Relaxed structures: CaBiS2Br

Biaxial strain was applied to CaBiS2Br in the (010) plane. Positive strain is tensile. Indices refer to the conventional cell of the ordered crystal (C2/m). The atoms and the rest of the lattice relaxed, so that the only stress is the imposed one.

CaBiS2Br (C2/m), relaxed in WC (SIESTA):
{"group": "C2/m", "cell": {"a": 13.23, "b": 4.042, "c": 9.934, "beta": 90.12}, "sites": [["Bi", "4i", 0.2237, 0.5, 0.192], ["Br", "4i", 0.1408, 0.5, 0.5838], ["Ca", "2a", 0, 0, 0], ["Ca", "2c", 0, 0, 0.5], ["S", "4i", 0.0917, 0, 0.2485], ["S", "4i", 0.1444, 0.5, 0.9454]]}

CaBiS2Br (C2/m), +1% biaxial strain in the (010) plane, relaxed in r2SCAN (our DFT code):
{"group": "C2/m", "cell": {"a": 13.564, "b": 4.043, "c": 10.227, "beta": 90.45}, "sites": [["Bi", "4i", 0.2165, 0.5, 0.8159], ["Br", "4i", 0.1344, 0.5, 0.4133], ["Ca", "2a", 0, 0, 0], ["Ca", "2c", 0, 0, 0.5], ["S", "4i", 0.0926, 0, 0.755], ["S", "4i", 0.1443, 0.5, 0.0499]]}

CaBiS2Br (C2/m), +1% biaxial strain in the (010) plane, relaxed in PBEsol (our DFT code):
{"group": "C2/m", "cell": {"a": 13.368, "b": 3.992, "c": 10.06, "beta": 90.01}, "sites": [["Bi", "4i", 0.2206, 0.5, 0.8133], ["Br", "4i", 0.1365, 0.5, 0.4104], ["Ca", "2a", 0, 0, 0], ["Ca", "2c", 0, 0, 0.5], ["S", "4i", 0.093, 0, 0.7531], ["S", "4i", 0.1448, 0.5, 0.0518]]}

CaBiS2Br (C2/m), +1% biaxial strain in the (010) plane, relaxed in WC (SIESTA):
{"group": "C2/m", "cell": {"a": 13.362, "b": 4.019, "c": 10.033, "beta": 90.12}, "sites": [["Bi", "4i", 0.2228, 0.5, 0.1902], ["Br", "4i", 0.1394, 0.5, 0.586], ["Ca", "2a", 0, 0, 0], ["Ca", "2c", 0, 0, 0.5], ["S", "4i", 0.0916, 0, 0.2479], ["S", "4i", 0.1445, 0.5, 0.9463]]}

CaBiS2Br (C2/m), +2% biaxial strain in the (010) plane, relaxed in r2SCAN (our DFT code):
{"group": "C2/m", "cell": {"a": 13.698, "b": 4.027, "c": 10.328, "beta": 90.45}, "sites": [["Bi", "4i", 0.2153, 0.5, 0.8177], ["Br", "4i", 0.1328, 0.5, 0.4123], ["Ca", "2a", 0, 0, 0], ["Ca", "2c", 0, 0, 0.5], ["S", "4i", 0.0925, 0, 0.7558], ["S", "4i", 0.1441, 0.5, 0.0492]]}

CaBiS2Br (C2/m), +2% biaxial strain in the (010) plane, relaxed in PBEsol (our DFT code):
{"group": "C2/m", "cell": {"a": 13.5, "b": 3.975, "c": 10.16, "beta": 90.01}, "sites": [["Bi", "4i", 0.2195, 0.5, 0.8152], ["Br", "4i", 0.1347, 0.5, 0.4086], ["Ca", "2a", 0, 0, 0], ["Ca", "2c", 0, 0, 0.5], ["S", "4i", 0.093, 0, 0.754], ["S", "4i", 0.1448, 0.5, 0.0512]]}

CaBiS2Br (C2/m), +2% biaxial strain in the (010) plane, relaxed in WC (SIESTA):
{"group": "C2/m", "cell": {"a": 13.494, "b": 4.0, "c": 10.132, "beta": 90.12}, "sites": [["Bi", "4i", 0.2219, 0.5, 0.1884], ["Br", "4i", 0.1376, 0.5, 0.5883], ["Ca", "2a", 0, 0, 0], ["Ca", "2c", 0, 0, 0.5], ["S", "4i", 0.0915, 0, 0.2472], ["S", "4i", 0.1446, 0.5, 0.9471]]}

CaBiS2Br (C2/m), +3% biaxial strain in the (010) plane, relaxed in r2SCAN (our DFT code):
{"group": "C2/m", "cell": {"a": 13.832, "b": 4.013, "c": 10.429, "beta": 90.45}, "sites": [["Bi", "4i", 0.2141, 0.5, 0.8195], ["Br", "4i", 0.1312, 0.5, 0.4115], ["Ca", "2a", 0, 0, 0], ["Ca", "2c", 0, 0, 0.5], ["S", "4i", 0.0925, 0, 0.7568], ["S", "4i", 0.1439, 0.5, 0.0486]]}

CaBiS2Br (C2/m), +3% biaxial strain in the (010) plane, relaxed in PBEsol (our DFT code):
{"group": "C2/m", "cell": {"a": 13.632, "b": 3.96, "c": 10.259, "beta": 90.01}, "sites": [["Bi", "4i", 0.2185, 0.5, 0.8171], ["Br", "4i", 0.1328, 0.5, 0.4069], ["Ca", "2a", 0, 0, 0], ["Ca", "2c", 0, 0, 0.5], ["S", "4i", 0.0931, 0, 0.755], ["S", "4i", 0.1446, 0.5, 0.0505]]}

CaBiS2Br (C2/m), +3% biaxial strain in the (010) plane, relaxed in WC (SIESTA):
{"group": "C2/m", "cell": {"a": 13.626, "b": 3.983, "c": 10.232, "beta": 90.12}, "sites": [["Bi", "4i", 0.221, 0.5, 0.1865], ["Br", "4i", 0.1355, 0.5, 0.5909], ["Ca", "2a", 0, 0, 0], ["Ca", "2c", 0, 0, 0.5], ["S", "4i", 0.0916, 0, 0.2464], ["S", "4i", 0.1446, 0.5, 0.9478]]}

CaBiS2Br (C2/m), +3% biaxial strain in the (010) plane, other dimensions held, relaxed in r2SCAN (our DFT code):
{"group": "C2/m", "cell": {"a": 13.832, "b": 4.061, "c": 10.429, "beta": 90.45}, "sites": [["Bi", "4i", 0.2137, 0.5, 0.8201], ["Br", "4i", 0.13, 0.5, 0.4117], ["Ca", "2a", 0, 0, 0], ["Ca", "2c", 0, 0, 0.5], ["S", "4i", 0.0935, 0, 0.7574], ["S", "4i", 0.1435, 0.5, 0.0488]]}

CaBiS2Br (C2/m), +3% biaxial strain in the (010) plane, other dimensions held, relaxed in PBEsol (our DFT code):
{"group": "C2/m", "cell": {"a": 13.632, "b": 4.013, "c": 10.259, "beta": 90.01}, "sites": [["Bi", "4i", 0.2182, 0.5, 0.8179], ["Br", "4i", 0.1313, 0.5, 0.4069], ["Ca", "2a", 0, 0, 0], ["Ca", "2c", 0, 0, 0.5], ["S", "4i", 0.0943, 0, 0.7556], ["S", "4i", 0.1443, 0.5, 0.0509]]}

CaBiS2Br (C2/m), +3% biaxial strain in the (010) plane, other dimensions held, relaxed in WC (SIESTA):
{"group": "C2/m", "cell": {"a": 13.626, "b": 4.042, "c": 10.232, "beta": 90.12}, "sites": [["Bi", "4i", 0.2208, 0.5, 0.1856], ["Br", "4i", 0.1337, 0.5, 0.5914], ["Ca", "2a", 0, 0, 0], ["Ca", "2c", 0, 0, 0.5], ["S", "4i", 0.0931, 0, 0.2457], ["S", "4i", 0.1443, 0.5, 0.9474]]}
